Relaxed structures: Cmcm YGe(001) on R-3m Ca2PI(0001)

4 cells of YGe(001) on 6 of Ca2PI(0001), with [100] along [11-20]; the film is strained by +4.3% and +0.3% in the plane and −0.6% along its normal. The learned potential PET-MAD placed the film on the substrate, for up to three pairs of terminations. DFT then relaxed up to 6 Å on each side of the interface, with the rest of the substrate held and the rest of the film rigid, and the same atoms of each slab alone.

The interface (36 Ca, 24 Ge, 18 I, 18 P and 24 Y atoms), relaxed in r2SCAN+rVV10:
120
Lattice="-2.1445 3.7144 0 -19.3006 -11.1432 0 0 0 48" pbc="T T F"
I -15.137 -6.265 6.978
I -8.704 -2.55 6.978
I -2.27 1.164 6.978
Ca -15.15 -3.798 9.025
Ca -8.717 -0.083 9.025
Ca -2.283 3.631 9.025
Ca -17.051 -7.373 9.204
Ca -10.618 -3.659 9.204
Ca -4.184 0.056 9.204
P -19.3 -8.668 10.41
P -12.867 -4.954 10.41
P -6.433 -1.239 10.41
P -17.162 -4.959 10.646
P -10.729 -1.245 10.646
P -4.295 2.469 10.646
Ca -19.356 -6.225 11.887
Ca -12.922 -2.511 11.887
Ca -6.489 1.204 11.887
Ca -14.963 -6.166 11.967
Ca -8.53 -2.452 11.967
Ca -2.096 1.263 11.967
I -17.156 -7.429 14.2
I -12.867 -7.429 14.2
I -10.723 -3.714 14.2
I -6.433 -3.714 14.2
I -4.289 0 14.2
I 0 0 14.2
Ca -19.301 -8.667 16.483
Ca -15.011 -8.667 16.483
Ca -12.867 -4.952 16.483
Ca -8.578 -4.952 16.483
Ca -6.434 -1.238 16.483
Ca -2.144 -1.238 16.483
P -17.156 -9.905 17.89
P -15.011 -6.191 17.89
P -10.723 -6.191 17.89
P -8.578 -2.476 17.89
P -4.289 -2.476 17.89
P -2.144 1.238 17.89
Ca -17.156 -7.429 19.297
Ca -12.867 -7.429 19.297
Ca -10.723 -3.714 19.297
Ca -6.433 -3.714 19.297
Ca -4.289 0 19.297
Ca 0 0 19.297
I -19.301 -8.667 21.58
I -15.011 -8.667 21.58
I -12.867 -4.952 21.58
I -8.578 -4.952 21.58
I -6.434 -1.238 21.58
I -2.144 -1.238 21.58
Ca -15.063 -6.217 23.845
Ca -4.359 -2.513 23.759
Ca -2.108 1.263 23.779
Ca -10.722 -6.186 23.856
Ca -8.61 -2.491 23.877
Ca -17.09 -9.864 23.957
P -4.354 -0.034 25.096
P -19.258 -11.114 25.194
P -12.909 -7.449 25.15
P -10.74 -3.72 25.318
P -6.454 -3.722 25.253
P -17.123 -7.407 25.458
Ca -2.176 -1.252 26.419
Ca -12.913 -4.974 26.573
Ca -6.45 -1.243 26.615
Ca -19.351 -8.692 26.727
Ca -14.917 -8.609 26.829
Ca -8.57 -4.943 26.754
I -2.404 1.094 28.362
I -8.459 -2.399 28.793
I -12.284 -7.083 28.914
Ge -15.546 -6.484 31.006
Ge -9.365 -5.392 31.12
Y -12.226 -4.568 31.07
Y -6.351 -3.652 31.052
Ge -5.559 -0.718 31.076
Ge -19.049 -10.983 31.197
Y -16.326 -9.41 31.163
Y -2.689 0.939 31.313
Y -13.58 -7.825 32.928
Ge -7.019 -1.561 33.047
Ge -16.791 -7.203 33.101
Ge -10.806 -6.224 33.078
Y -9.716 -3.118 33.076
Y -3.835 -2.199 33.098
Y -19.418 -8.72 33.174
Ge -1.137 -0.641 33.2
Ge -15.08 -6.215 35.034
Y -16.205 -9.341 35.107
Ge -9.18 -5.285 35.1
Y -12.451 -4.697 35.058
Y -6.527 -3.753 35.074
Ge -5.421 -0.638 35.106
Y -2.797 0.877 35.142
Ge -18.851 -10.868 35.164
Y -19.454 -8.74 37.061
Y -13.556 -7.812 37.061
Ge -16.776 -7.194 37.057
Ge -10.879 -6.266 37.057
Y -9.803 -3.169 37.061
Y -3.906 -2.24 37.061
Ge -7.126 -1.622 37.057
Ge -1.228 -0.694 37.057
Ge -18.877 -10.883 39.048
Ge -15.124 -6.241 39.048
Ge -9.226 -5.312 39.048
Ge -5.473 -0.669 39.048
Y -16.193 -9.334 39.1
Y -12.441 -4.691 39.1
Y -6.543 -3.763 39.1
Y -2.79 0.88 39.1
Y -19.525 -8.782 40.998
Y -13.628 -7.853 40.998
Y -9.875 -3.21 40.998
Y -3.977 -2.281 40.998
Ge -16.511 -7.038 41.068
Ge -10.613 -6.109 41.068
Ge -6.86 -1.466 41.068
Ge -0.963 -0.538 41.068

The strained slab of Cmcm YGe(001) alone (24 Ge and 24 Y atoms), relaxed in r2SCAN+rVV10:
48
Lattice="-2.1445 3.7144 0 -19.3006 -11.1432 0 0 0 23.04" pbc="T T F"
Ge -19.114 -11.017 6.487
Ge -15.361 -6.374 6.487
Ge -9.464 -5.446 6.487
Ge -5.711 -0.803 6.487
Y -16.085 -9.268 6.603
Y -12.332 -4.625 6.603
Y -6.434 -3.697 6.603
Y -2.682 0.946 6.603
Y -19.399 -8.706 8.484
Y -13.501 -7.777 8.484
Ge -16.695 -7.145 8.542
Ge -10.798 -6.216 8.542
Y -9.748 -3.134 8.484
Y -3.851 -2.205 8.484
Ge -7.045 -1.573 8.542
Ge -1.148 -0.645 8.542
Ge -18.806 -10.839 10.524
Y -16.169 -9.317 10.526
Ge -15.053 -6.196 10.524
Ge -9.155 -5.268 10.524
Y -12.416 -4.674 10.526
Y -6.519 -3.745 10.526
Ge -5.402 -0.625 10.524
Y -2.766 0.898 10.526
Y -19.401 -8.707 12.491
Y -13.503 -7.778 12.491
Ge -16.723 -7.16 12.488
Ge -10.826 -6.232 12.488
Y -9.75 -3.135 12.491
Y -3.853 -2.207 12.491
Ge -7.073 -1.589 12.488
Ge -1.175 -0.66 12.488
Ge -18.824 -10.85 14.478
Y -16.141 -9.301 14.53
Ge -15.071 -6.207 14.478
Ge -9.174 -5.278 14.478
Y -12.388 -4.658 14.53
Y -6.49 -3.729 14.53
Ge -5.421 -0.635 14.478
Y -2.737 0.914 14.53
Y -19.472 -8.748 16.428
Y -13.575 -7.82 16.428
Y -9.822 -3.176 16.428
Y -3.925 -2.248 16.428
Ge -16.458 -7.004 16.498
Ge -10.561 -6.076 16.498
Ge -6.808 -1.433 16.498
Ge -0.91 -0.504 16.498
